Relaxed structures from a DFT study of interstitial H next to interstitial O in Si3N4 (P63/m)

They can include metastable forms and reference structures, such as a clean host or a free molecule. Learned potentials proposed many of the starting structures, and made any amorphous part.

The perfect supercell (96 N and 72 Si atoms), relaxed in DD-r2SCAN:
168
Lattice="0 -13.173 0 11.4082 -6.5865 0 -3.8027 6.5865 11.6245" pbc="T T T"
N 8.619 -15.351 0.727
Si 5.392 -14.687 0.727
Si 10.024 -14.333 0.727
N 5.213 -12.962 0.727
N 1.379 -11.207 0.727
N 8.985 -11.207 0.727
Si -0.204 -10.499 0.727
Si 7.401 -10.499 0.727
N 0 -8.782 0.726
N 4.816 -8.764 0.727
N 7.605 -8.782 0.726
Si 1.589 -8.101 0.727
Si 9.194 -8.101 0.727
Si 6.221 -7.747 0.727
N 1.41 -6.375 0.727
N 9.016 -6.375 0.727
N 5.182 -4.62 0.727
Si 3.598 -3.912 0.727
N 1.013 -2.178 0.727
N 3.803 -2.196 0.726
Si 2.418 -1.16 0.727
N 10.395 -17.582 2.18
Si 7.81 -15.847 2.18
N 6.226 -15.14 2.18
N 2.393 -13.384 2.18
N 9.998 -13.384 2.18
Si 5.187 -12.013 2.18
Si 2.214 -11.659 2.18
Si 9.819 -11.659 2.18
N 3.803 -10.978 2.18
N 6.592 -10.995 2.18
Si 4.007 -9.261 2.18
N 2.424 -8.553 2.18
N 10.029 -8.553 2.18
N 6.195 -6.798 2.18
Si 1.385 -5.426 2.18
Si 8.99 -5.426 2.18
Si 6.017 -5.072 2.18
N 0 -4.391 2.18
N 2.789 -4.409 2.18
N 7.605 -4.391 2.18
Si 0.204 -2.674 2.18
N 8.619 -15.351 3.633
Si 5.392 -14.687 3.633
Si 10.024 -14.333 3.633
N 5.213 -12.962 3.633
N 1.379 -11.207 3.633
N 8.985 -11.207 3.633
Si -0.204 -10.499 3.633
Si 7.401 -10.499 3.633
N 0 -8.782 3.633
N 4.816 -8.764 3.633
N 7.605 -8.782 3.633
Si 1.589 -8.101 3.633
Si 9.194 -8.101 3.633
Si 6.221 -7.747 3.633
N 1.41 -6.375 3.633
N 9.016 -6.375 3.633
N 5.182 -4.62 3.633
Si 3.598 -3.912 3.633
N 1.013 -2.178 3.633
N 3.803 -2.196 3.633
Si 2.418 -1.16 3.633
Si 5.187 -12.013 5.086
Si 2.214 -11.659 5.086
N 3.803 -10.978 5.086
N 6.592 -10.995 5.086
Si 4.007 -9.261 5.086
N 2.424 -8.553 5.086
N -1.41 -6.798 5.086
N 6.195 -6.798 5.086
Si 1.385 -5.426 5.086
Si 8.99 -5.426 5.086
Si -1.589 -5.072 5.086
Si 6.017 -5.072 5.086
N 0 -4.391 5.086
N 2.789 -4.409 5.086
N 7.605 -4.391 5.086
Si 0.204 -2.674 5.086
Si 7.81 -2.674 5.086
N -1.379 -1.967 5.086
N 6.226 -1.967 5.086
N 2.393 -0.211 5.086
N -1.013 2.178 5.086
N 8.619 -15.351 6.539
N 5.213 -12.962 6.539
N 1.379 -11.207 6.539
N 8.985 -11.207 6.539
Si -0.204 -10.499 6.539
Si 7.401 -10.499 6.539
N 0 -8.782 6.539
N 4.816 -8.764 6.539
N 7.605 -8.782 6.539
Si 1.589 -8.101 6.539
Si 9.194 -8.101 6.539
Si -1.385 -7.747 6.539
Si 6.221 -7.747 6.539
N 1.41 -6.375 6.539
N 9.016 -6.375 6.539
N 5.182 -4.62 6.539
Si 3.598 -3.912 6.539
N 1.013 -2.178 6.539
N 3.803 -2.196 6.539
Si 5.392 -1.514 6.539
Si 2.418 -1.16 6.539
Si 5.187 -12.013 7.992
N 3.803 -10.978 7.992
N 6.592 -10.995 7.992
Si 4.007 -9.261 7.992
N 2.424 -8.553 7.992
N -1.41 -6.798 7.992
N 6.195 -6.798 7.992
Si 1.385 -5.426 7.992
Si -1.589 -5.072 7.992
Si 6.017 -5.072 7.992
N 0 -4.391 7.992
N 2.789 -4.409 7.992
N 7.605 -4.391 7.992
Si 0.204 -2.674 7.992
Si 7.81 -2.674 7.992
N -1.379 -1.967 7.992
N 6.226 -1.967 7.992
N 2.393 -0.211 7.992
Si -2.418 1.16 7.992
Si 2.214 1.514 7.992
N -1.013 2.178 7.992
Si 7.401 -10.499 9.445
N 0 -8.782 9.445
N 4.816 -8.764 9.445
N 7.605 -8.782 9.445
Si 1.589 -8.101 9.445
Si -1.385 -7.747 9.445
Si 6.221 -7.747 9.445
N 1.41 -6.375 9.445
N -2.424 -4.62 9.445
N 5.182 -4.62 9.445
Si 3.598 -3.912 9.445
N 1.013 -2.178 9.445
N 3.803 -2.196 9.445
Si -2.214 -1.514 9.445
Si 5.392 -1.514 9.445
Si 2.418 -1.16 9.445
N -2.393 0.211 9.445
N 5.213 0.211 9.445
N 1.379 1.967 9.445
Si -0.204 2.674 9.445
N -2.789 4.409 9.445
Si 5.187 -12.013 10.898
N 3.803 -10.978 10.898
N 6.592 -10.995 10.898
Si 4.007 -9.261 10.898
N 2.424 -8.553 10.898
N -1.41 -6.798 10.898
N 6.195 -6.798 10.898
Si 1.385 -5.426 10.898
Si -1.589 -5.072 10.898
Si 6.017 -5.072 10.898
N 0 -4.391 10.898
N 2.789 -4.409 10.898
N 7.605 -4.391 10.898
Si 0.204 -2.674 10.898
Si 7.81 -2.674 10.898
N -1.379 -1.967 10.898
N 6.226 -1.967 10.898
N 2.393 -0.211 10.898
Si -2.418 1.16 10.898
Si 2.214 1.514 10.898
N -1.013 2.178 10.898

The perfect supercell (96 N and 72 Si atoms), relaxed in r2SCAN:
168
Lattice="0 -13.173 0 11.4082 -6.5865 0 -3.8027 6.5865 11.6245" pbc="T T T"
N 8.624 -15.349 0.727
Si 5.394 -14.692 0.727
Si 10.027 -14.328 0.727
N 5.212 -12.967 0.727
N 1.375 -11.203 0.727
N 8.98 -11.203 0.727
Si -0.21 -10.499 0.727
Si 7.395 -10.499 0.727
N 0 -8.782 0.727
N 4.821 -8.762 0.727
N 7.605 -8.782 0.727
Si 1.592 -8.106 0.727
Si 9.197 -8.106 0.727
Si 6.224 -7.742 0.727
N 1.409 -6.381 0.727
N 9.015 -6.381 0.727
N 5.178 -4.617 0.727
Si 3.593 -3.912 0.727
N 1.018 -2.176 0.727
N 3.803 -2.196 0.727
Si 2.421 -1.155 0.727
N 10.39 -17.584 2.18
Si 7.816 -15.847 2.18
N 6.23 -15.143 2.18
N 2.393 -13.379 2.18
N 9.999 -13.379 2.18
Si 5.184 -12.018 2.18
Si 2.211 -11.654 2.18
Si 9.817 -11.654 2.18
N 3.803 -10.978 2.18
N 6.587 -10.997 2.18
Si 4.013 -9.261 2.18
N 2.428 -8.556 2.18
N 10.033 -8.556 2.18
N 6.196 -6.792 2.18
Si 1.382 -5.431 2.18
Si 8.987 -5.431 2.18
Si 6.014 -5.067 2.18
N 0 -4.391 2.18
N 2.784 -4.411 2.18
N 7.605 -4.391 2.18
Si 0.21 -2.674 2.18
N 8.624 -15.349 3.633
Si 5.394 -14.692 3.633
Si 10.027 -14.328 3.633
N 5.212 -12.967 3.633
N 1.375 -11.203 3.633
N 8.98 -11.203 3.633
Si -0.21 -10.499 3.633
Si 7.395 -10.499 3.633
N 0 -8.782 3.633
N 4.821 -8.762 3.633
N 7.605 -8.782 3.633
Si 1.592 -8.106 3.633
Si 9.197 -8.106 3.633
Si 6.224 -7.742 3.633
N 1.409 -6.381 3.633
N 9.015 -6.381 3.633
N 5.178 -4.617 3.633
Si 3.593 -3.912 3.633
N 1.019 -2.176 3.633
N 3.803 -2.196 3.633
Si 2.421 -1.155 3.633
Si 5.184 -12.018 5.086
Si 2.211 -11.654 5.086
N 3.803 -10.978 5.086
N 6.587 -10.997 5.086
Si 4.013 -9.261 5.086
N 2.428 -8.556 5.086
N -1.409 -6.792 5.086
N 6.196 -6.792 5.086
Si 1.382 -5.431 5.086
Si 8.987 -5.431 5.086
Si -1.592 -5.067 5.086
Si 6.014 -5.067 5.086
N 0 -4.391 5.086
N 2.784 -4.411 5.086
N 7.605 -4.391 5.086
Si 0.21 -2.674 5.086
Si 7.816 -2.674 5.086
N -1.375 -1.97 5.086
N 6.23 -1.97 5.086
N 2.394 -0.206 5.086
N -1.018 2.176 5.086
N 8.624 -15.349 6.539
N 5.212 -12.967 6.539
N 1.375 -11.203 6.539
N 8.98 -11.203 6.539
Si -0.21 -10.499 6.539
Si 7.395 -10.499 6.539
N 0 -8.782 6.539
N 4.821 -8.762 6.539
N 7.605 -8.782 6.539
Si 1.592 -8.106 6.539
Si 9.197 -8.106 6.539
Si -1.382 -7.742 6.539
Si 6.224 -7.742 6.539
N 1.409 -6.381 6.539
N 9.015 -6.381 6.539
N 5.178 -4.617 6.539
Si 3.593 -3.912 6.539
N 1.018 -2.176 6.539
N 3.803 -2.196 6.539
Si 5.394 -1.519 6.539
Si 2.421 -1.155 6.539
Si 5.184 -12.018 7.992
N 3.803 -10.978 7.992
N 6.587 -10.997 7.992
Si 4.013 -9.261 7.992
N 2.428 -8.556 7.992
N -1.409 -6.792 7.992
N 6.196 -6.792 7.992
Si 1.382 -5.431 7.992
Si -1.592 -5.067 7.992
Si 6.014 -5.067 7.992
N 0 -4.391 7.992
N 2.784 -4.411 7.992
N 7.605 -4.391 7.992
Si 0.21 -2.674 7.992
Si 7.816 -2.674 7.992
N -1.375 -1.97 7.992
N 6.23 -1.97 7.992
N 2.393 -0.206 7.992
Si -2.421 1.155 7.992
Si 2.211 1.519 7.992
N -1.018 2.176 7.992
Si 7.395 -10.499 9.445
N 0 -8.782 9.445
N 4.821 -8.762 9.445
N 7.605 -8.782 9.445
Si 1.592 -8.106 9.445
Si -1.382 -7.742 9.445
Si 6.224 -7.742 9.445
N 1.409 -6.381 9.445
N -2.428 -4.617 9.445
N 5.178 -4.617 9.445
Si 3.593 -3.912 9.445
N 1.018 -2.176 9.445
N 3.803 -2.196 9.445
Si -2.211 -1.519 9.445
Si 5.394 -1.519 9.445
Si 2.421 -1.155 9.445
N -2.394 0.206 9.445
N 5.212 0.206 9.445
N 1.375 1.97 9.445
Si -0.21 2.674 9.445
N -2.784 4.411 9.445
Si 5.184 -12.018 10.898
N 3.803 -10.978 10.898
N 6.587 -10.997 10.898
Si 4.013 -9.261 10.898
N 2.428 -8.556 10.898
N -1.409 -6.792 10.898
N 6.196 -6.792 10.898
Si 1.382 -5.431 10.898
Si -1.592 -5.067 10.898
Si 6.014 -5.067 10.898
N 0 -4.391 10.898
N 2.784 -4.411 10.898
N 7.605 -4.391 10.898
Si 0.21 -2.674 10.898
Si 7.816 -2.674 10.898
N -1.375 -1.97 10.898
N 6.23 -1.97 10.898
N 2.394 -0.206 10.898
Si -2.421 1.155 10.898
Si 2.211 1.519 10.898
N -1.019 2.176 10.898

The perfect supercell (192 N and 144 Si atoms), relaxed in HSE06:
336
Lattice="7.6055 -13.173 5.8122 -7.6055 -13.173 -5.8122 15.2109 0 -5.8122" pbc="T T T"
N 10.389 -17.584 -9.445
Si 7.817 -15.848 -9.445
N 6.231 -15.143 -9.445
N 2.393 -13.378 -9.445
N 9.999 -13.378 -9.445
Si 5.183 -12.019 -9.445
Si 9.816 -11.652 -9.445
N 6.586 -10.998 -9.445
N 10.034 -8.557 -9.445
Si 11.197 -17.085 -7.992
N 3.803 -15.369 -7.992
N 11.408 -15.369 -7.992
N 8.625 -15.348 -7.992
Si 5.395 -14.694 -7.992
Si 2.422 -14.327 -7.992
Si 10.028 -14.327 -7.992
N 5.212 -12.968 -7.992
N 8.98 -11.203 -7.992
Si 7.394 -10.498 -7.992
N 7.605 -8.782 -7.992
Si 9.197 -8.107 -7.992
N 14.192 -24.171 -6.539
Si 11.62 -22.434 -6.539
N 10.034 -21.73 -6.539
N 6.196 -19.965 -6.539
N 13.802 -19.965 -6.539
Si 8.986 -18.605 -6.539
Si 6.013 -18.239 -6.539
Si 13.619 -18.239 -6.539
N 2.784 -17.584 -6.539
N 7.605 -17.564 -6.539
N 10.389 -17.584 -6.539
Si 0.212 -15.848 -6.539
Si 7.817 -15.848 -6.539
N -1.374 -15.143 -6.539
N 6.231 -15.143 -6.539
N 13.837 -15.143 -6.539
N -5.212 -13.378 -6.539
N 2.393 -13.378 -6.539
N 9.999 -13.378 -6.539
Si -2.422 -12.019 -6.539
Si 5.183 -12.019 -6.539
Si 12.789 -12.019 -6.539
Si 2.211 -11.652 -6.539
Si 9.816 -11.652 -6.539
N -1.019 -10.998 -6.539
N 3.803 -10.978 -6.539
N 6.586 -10.998 -6.539
N 11.408 -10.978 -6.539
N 14.192 -10.998 -6.539
Si 4.014 -9.261 -6.539
Si 11.62 -9.261 -6.539
N 2.429 -8.557 -6.539
N 10.034 -8.557 -6.539
N 6.196 -6.792 -6.539
N 13.802 -6.792 -6.539
Si 8.986 -5.432 -6.539
Si 13.619 -5.066 -6.539
N 10.389 -4.411 -6.539
N 13.837 -1.97 -6.539
Si 14.999 -23.671 -5.086
N 7.605 -21.955 -5.086
N 15.211 -21.955 -5.086
N 12.427 -21.935 -5.086
Si 9.197 -21.28 -5.086
Si 6.225 -20.914 -5.086
Si 13.83 -20.914 -5.086
N 9.015 -19.555 -5.086
N 5.177 -17.789 -5.086
N 12.782 -17.789 -5.086
Si 3.591 -17.085 -5.086
Si 11.197 -17.085 -5.086
N -3.803 -15.369 -5.086
N 3.803 -15.369 -5.086
N 11.408 -15.369 -5.086
N 1.019 -15.348 -5.086
N 8.625 -15.348 -5.086
Si -2.211 -14.694 -5.086
Si 5.395 -14.694 -5.086
Si 13 -14.694 -5.086
Si -5.183 -14.327 -5.086
Si 2.422 -14.327 -5.086
Si 10.028 -14.327 -5.086
N -2.393 -12.968 -5.086
N 5.212 -12.968 -5.086
N 12.818 -12.968 -5.086
N 1.374 -11.203 -5.086
N 8.98 -11.203 -5.086
Si -0.212 -10.498 -5.086
Si 7.394 -10.498 -5.086
Si 14.999 -10.498 -5.086
N 0 -8.782 -5.086
N 4.822 -8.762 -5.086
N 7.605 -8.782 -5.086
N 12.427 -8.762 -5.086
N 15.211 -8.782 -5.086
Si 1.592 -8.107 -5.086
Si 9.197 -8.107 -5.086
Si 6.225 -7.741 -5.086
Si 13.83 -7.741 -5.086
N 9.015 -6.382 -5.086
N 12.782 -4.616 -5.086
Si 11.197 -3.912 -5.086
N 11.408 -2.196 -5.086
Si 13 -1.521 -5.086
Si 9.816 -24.825 -3.633
N 6.586 -24.171 -3.633
N 11.408 -24.151 -3.633
Si 4.014 -22.434 -3.633
Si 11.62 -22.434 -3.633
N 2.429 -21.73 -3.633
N 10.034 -21.73 -3.633
N -1.409 -19.965 -3.633
N 6.196 -19.965 -3.633
N 13.802 -19.965 -3.633
Si 1.38 -18.605 -3.633
Si 8.986 -18.605 -3.633
Si 16.591 -18.605 -3.633
Si -1.592 -18.239 -3.633
Si 6.013 -18.239 -3.633
Si 13.619 -18.239 -3.633
N 0 -17.564 -3.633
N 2.784 -17.584 -3.633
N 7.605 -17.564 -3.633
N 10.389 -17.584 -3.633
N 15.211 -17.564 -3.633
N 17.995 -17.584 -3.633
Si 0.212 -15.848 -3.633
Si 7.817 -15.848 -3.633
Si 15.422 -15.848 -3.633
N -1.374 -15.143 -3.633
N 6.231 -15.143 -3.633
N 13.837 -15.143 -3.633
N 2.393 -13.378 -3.633
N 9.999 -13.378 -3.633
N 17.604 -13.378 -3.633
Si -2.422 -12.019 -3.633
Si 5.183 -12.019 -3.633
Si 12.789 -12.019 -3.633
Si 2.211 -11.652 -3.633
Si 9.816 -11.652 -3.633
Si 17.422 -11.652 -3.633
N -3.803 -10.978 -3.633
N -1.019 -10.998 -3.633
N 3.803 -10.978 -3.633
N 6.586 -10.998 -3.633
N 11.408 -10.978 -3.633
N 14.192 -10.998 -3.633
Si -3.591 -9.261 -3.633
Si 4.014 -9.261 -3.633
Si 11.62 -9.261 -3.633
N 2.429 -8.557 -3.633
N 10.034 -8.557 -3.633
N 17.639 -8.557 -3.633
N -1.409 -6.792 -3.633
N 6.196 -6.792 -3.633
N 13.802 -6.792 -3.633
Si 1.38 -5.432 -3.633
Si 8.986 -5.432 -3.633
Si 16.591 -5.432 -3.633
Si 6.013 -5.066 -3.633
Si 13.619 -5.066 -3.633
N 2.784 -4.411 -3.633
N 7.605 -4.391 -3.633
N 10.389 -4.411 -3.633
N 15.211 -4.391 -3.633
Si 7.817 -2.675 -3.633
N 6.231 -1.97 -3.633
N 8.98 -24.376 -2.18
Si 7.394 -23.671 -2.18
N 0 -21.955 -2.18
N 7.605 -21.955 -2.18
N 4.822 -21.935 -2.18
N 12.427 -21.935 -2.18
Si 1.592 -21.28 -2.18
Si 9.197 -21.28 -2.18
Si -1.38 -20.914 -2.18
Si 6.225 -20.914 -2.18
Si 13.83 -20.914 -2.18
N 1.409 -19.555 -2.18
N 9.015 -19.555 -2.18
N 16.62 -19.555 -2.18
N -2.429 -17.789 -2.18
N 5.177 -17.789 -2.18
N 12.782 -17.789 -2.18
Si 3.591 -17.085 -2.18
Si 11.197 -17.085 -2.18
Si 18.802 -17.085 -2.18
N 3.803 -15.369 -2.18
N 11.408 -15.369 -2.18
N 19.014 -15.369 -2.18
N 1.019 -15.348 -2.18
N 8.625 -15.348 -2.18
N 16.23 -15.348 -2.18
Si -2.211 -14.694 -2.18
Si 5.395 -14.694 -2.18
Si 13 -14.694 -2.18
Si 2.422 -14.327 -2.18
Si 10.028 -14.327 -2.18
Si 17.633 -14.327 -2.18
N -2.393 -12.968 -2.18
N 5.212 -12.968 -2.18
N 12.818 -12.968 -2.18
N 1.374 -11.203 -2.18
N 8.98 -11.203 -2.18
N 16.585 -11.203 -2.18
Si -0.212 -10.498 -2.18
Si 7.394 -10.498 -2.18
Si 14.999 -10.498 -2.18
N -2.784 -8.762 -2.18
N 0 -8.782 -2.18
N 4.822 -8.762 -2.18
N 7.605 -8.782 -2.18
N 12.427 -8.762 -2.18
N 15.211 -8.782 -2.18
Si 1.592 -8.107 -2.18
Si 9.197 -8.107 -2.18
Si 16.803 -8.107 -2.18
Si -1.38 -7.741 -2.18
Si 6.225 -7.741 -2.18
Si 13.83 -7.741 -2.18
N 1.409 -6.382 -2.18
N 9.015 -6.382 -2.18
N 16.62 -6.382 -2.18
N 5.177 -4.616 -2.18
N 12.782 -4.616 -2.18
Si 3.591 -3.912 -2.18
Si 11.197 -3.912 -2.18
N 3.803 -2.196 -2.18
N 8.625 -2.175 -2.18
Si 5.395 -1.521 -2.18
Si 2.211 -24.825 -0.727
N 3.803 -24.151 -0.727
Si 4.014 -22.434 -0.727
N 2.429 -21.73 -0.727
N 6.196 -19.965 -0.727
Si 1.38 -18.605 -0.727
Si 8.986 -18.605 -0.727
Si 6.013 -18.239 -0.727
Si 13.619 -18.239 -0.727
N 0 -17.564 -0.727
N 2.784 -17.584 -0.727
N 7.605 -17.564 -0.727
N 10.389 -17.584 -0.727
N 15.211 -17.564 -0.727
Si 0.212 -15.848 -0.727
Si 7.817 -15.848 -0.727
Si 15.422 -15.848 -0.727
N 6.231 -15.143 -0.727
N 13.837 -15.143 -0.727
N 2.393 -13.378 -0.727
N 9.999 -13.378 -0.727
N 17.604 -13.378 -0.727
Si 5.183 -12.019 -0.727
Si 12.789 -12.019 -0.727
Si 20.394 -12.019 -0.727
Si 2.211 -11.652 -0.727
Si 9.816 -11.652 -0.727
Si 17.422 -11.652 -0.727
N 3.803 -10.978 -0.727
N 6.586 -10.998 -0.727
N 11.408 -10.978 -0.727
N 14.192 -10.998 -0.727
N 19.014 -10.978 -0.727
Si 4.014 -9.261 -0.727
Si 11.62 -9.261 -0.727
N 2.429 -8.557 -0.727
N 10.034 -8.557 -0.727
N 6.196 -6.792 -0.727
Si 1.38 -5.432 -0.727
Si 8.986 -5.432 -0.727
Si 6.013 -5.066 -0.727
N 0 -4.391 -0.727
N 2.784 -4.411 -0.727
N 7.605 -4.391 -0.727
Si 0.212 -2.675 -0.727
N 1.374 -24.376 0.727
N 4.822 -21.935 0.727
Si 1.592 -21.28 0.727
Si 6.225 -20.914 0.727
N 1.409 -19.555 0.727
N 9.015 -19.555 0.727
N 5.177 -17.789 0.727
N 12.782 -17.789 0.727
Si 3.591 -17.085 0.727
Si 11.197 -17.085 0.727
N 3.803 -15.369 0.727
N 11.408 -15.369 0.727
N 1.019 -15.348 0.727
N 8.625 -15.348 0.727
N 16.23 -15.348 0.727
Si 5.395 -14.694 0.727
Si 13 -14.694 0.727
Si 2.422 -14.327 0.727
Si 10.028 -14.327 0.727
Si 17.633 -14.327 0.727
N 5.212 -12.968 0.727
N 12.818 -12.968 0.727
N 20.423 -12.968 0.727
N 1.374 -11.203 0.727
N 8.98 -11.203 0.727
N 16.585 -11.203 0.727
Si 7.394 -10.498 0.727
Si 14.999 -10.498 0.727
N 4.822 -8.762 0.727
N 7.605 -8.782 0.727
N 12.427 -8.762 0.727
Si 1.592 -8.107 0.727
Si 9.197 -8.107 0.727
Si 6.225 -7.741 0.727
N 1.409 -6.382 0.727
N 9.015 -6.382 0.727
N 5.177 -4.616 0.727
Si 3.591 -3.912 0.727
N 1.019 -2.175 0.727
Si 6.013 -18.239 2.18
N 7.605 -17.564 2.18
Si 7.817 -15.848 2.18
N 6.231 -15.143 2.18
N 9.999 -13.378 2.18
Si 5.183 -12.019 2.18
Si 12.789 -12.019 2.18
Si 9.816 -11.652 2.18
N 3.803 -10.978 2.18
N 6.586 -10.998 2.18
N 11.408 -10.978 2.18
Si 4.014 -9.261 2.18
N 5.177 -17.789 3.633
N 8.625 -15.348 3.633
Si 5.395 -14.694 3.633
Si 10.028 -14.327 3.633
N 5.212 -12.968 3.633
N 12.818 -12.968 3.633
N 8.98 -11.203 3.633
Si 7.394 -10.498 3.633
N 4.822 -8.762 3.633

A periodic cell (1 H, 96 N, 1 O and 72 Si atoms, net moment 1 μB), relaxed in HSE06:
170
Lattice="0 -13.173 0 11.4082 -6.5865 0 -3.8027 6.5865 11.6245" pbc="T T T"
H 3.339 -14.931 0.124
Si 11.166 -17.109 0.728
N 8.635 -15.365 0.73
Si 5.467 -14.688 0.729
Si 10.033 -14.346 0.73
N 5.232 -12.969 0.724
O 0.104 -12.915 0.721
N 1.422 -11.151 0.728
N 8.976 -11.219 0.727
Si 7.397 -10.504 0.726
N 0.006 -8.802 0.729
N 7.603 -8.793 0.726
N 4.825 -8.747 0.727
Si 1.59 -8.119 0.728
Si 9.187 -8.106 0.727
Si 6.239 -7.737 0.727
N 1.412 -6.395 0.728
N 8.923 -6.388 0.728
N 5.184 -4.689 0.738
Si 3.617 -3.958 0.732
N 3.954 -2.292 0.711
N 0.97 -2.22 0.726
Si 1.482 -0.589 0.741
N 10.355 -17.545 2.196
Si 7.836 -15.86 2.19
N 6.265 -15.133 2.193
N 9.994 -13.394 2.181
N 2.32 -13.32 2.191
Si 5.194 -12.025 2.175
Si 9.806 -11.674 2.179
Si 2.243 -11.593 2.24
N 3.829 -10.96 2.187
N 6.591 -11.001 2.18
Si 4.028 -9.242 2.183
N 2.428 -8.569 2.183
N 10.013 -8.578 2.185
N 6.207 -6.806 2.193
Si 1.387 -5.448 2.182
Si 8.977 -5.438 2.182
Si 6.02 -5.086 2.191
N -0.007 -4.424 2.18
N 2.787 -4.431 2.181
N 7.602 -4.396 2.194
Si 0.18 -2.719 2.19
N 8.633 -15.354 3.647
Si 5.393 -14.696 3.627
Si 10.025 -14.325 3.643
N 5.2 -12.969 3.629
N 8.977 -11.214 3.631
Si -0.23 -10.478 3.642
Si 7.394 -10.504 3.634
N -0.002 -8.77 3.643
N 4.821 -8.756 3.642
N 7.604 -8.79 3.645
Si 1.592 -8.112 3.64
Si 9.192 -8.11 3.637
Si 6.23 -7.746 3.643
N 1.413 -6.388 3.637
N 9.018 -6.385 3.638
N 5.176 -4.617 3.636
Si 3.589 -3.91 3.628
N 1.012 -2.191 3.618
N 3.798 -2.191 3.614
Si 2.411 -1.156 3.593
N 1.374 -11.144 3.657
Si 5.177 -12.021 5.084
Si 2.202 -11.651 5.097
N 3.797 -10.979 5.089
N 6.581 -11.002 5.084
Si 4.011 -9.262 5.091
N 2.429 -8.554 5.093
N -1.411 -6.79 5.095
N 6.199 -6.79 5.091
Si 1.381 -5.432 5.085
Si 8.985 -5.432 5.089
Si -1.592 -5.066 5.084
Si 6.011 -5.065 5.089
N -0.001 -4.392 5.083
N 2.782 -4.409 5.084
N 7.604 -4.391 5.093
Si 0.212 -2.675 5.081
Si 7.815 -2.675 5.091
N -1.375 -1.972 5.087
N 6.228 -1.97 5.084
N 2.38 -0.206 5.064
N -1.023 2.18 5.095
N 8.621 -15.346 6.545
N 5.207 -12.969 6.538
N 1.368 -11.202 6.549
N 8.976 -11.2 6.532
Si -0.215 -10.494 6.548
Si 7.389 -10.498 6.536
N 4.822 -8.763 6.54
N 7.605 -8.782 6.54
Si 1.59 -8.104 6.544
Si 9.197 -8.106 6.539
Si 6.225 -7.741 6.541
N 1.405 -6.379 6.54
N 9.018 -6.38 6.543
N 5.174 -4.614 6.541
Si 3.588 -3.909 6.536
N 1.02 -2.175 6.533
N 3.799 -2.193 6.53
Si 5.391 -1.521 6.536
Si 2.42 -1.15 6.523
N -0.003 -8.778 6.552
Si -1.385 -7.738 6.55
Si 5.18 -12.019 7.992
N 3.799 -10.978 7.992
N 6.584 -10.999 7.988
Si 4.014 -9.263 7.992
N 2.427 -8.555 7.995
N -1.426 -6.788 8.007
N 6.197 -6.79 7.991
Si 1.376 -5.429 7.991
Si -1.599 -5.059 7.983
Si 6.013 -5.066 7.991
N -0.005 -4.389 7.988
N 2.78 -4.411 7.99
N 7.605 -4.392 7.996
Si 0.212 -2.673 7.985
Si 7.812 -2.676 7.994
N -1.372 -1.968 7.989
N 6.227 -1.972 7.989
N 2.392 -0.203 7.982
Si -2.42 1.156 7.996
Si 2.207 1.522 7.999
N -1.022 2.185 8.003
Si 7.377 -10.481 9.442
N 4.839 -8.773 9.433
N 7.609 -8.772 9.441
Si 6.227 -7.741 9.441
N 1.397 -6.376 9.445
N -2.428 -4.57 9.429
N 5.174 -4.626 9.445
Si 3.593 -3.913 9.441
N 1.019 -2.169 9.437
N 3.8 -2.2 9.431
Si -2.207 -1.524 9.442
Si 5.387 -1.522 9.44
Si 2.426 -1.155 9.433
N -2.386 0.201 9.446
N 5.212 0.203 9.444
N -0.007 -8.766 9.475
Si 1.599 -8.101 9.451
Si -1.405 -7.735 9.467
N 1.372 1.975 9.454
Si -0.214 2.682 9.459
N -2.797 4.4 9.457
Si -1.556 -5.013 10.847
Si 5.172 -12.022 10.9
N 3.797 -10.977 10.892
N 6.55 -10.957 10.886
Si 4.037 -9.267 10.89
N 2.484 -8.516 10.881
N -1.474 -6.752 10.898
N 6.192 -6.807 10.902
Si 1.398 -5.436 10.9
Si 6.002 -5.088 10.899
N 0.027 -4.376 10.893
N 2.791 -4.411 10.895
N 7.597 -4.421 10.897
Si 0.226 -2.657 10.895
Si 7.781 -2.715 10.888
N -1.373 -1.983 10.898
N 6.208 -1.99 10.893
N 2.401 -0.215 10.887
Si -2.419 1.142 10.901
Si 2.215 1.507 10.901
N -1.022 2.169 10.906
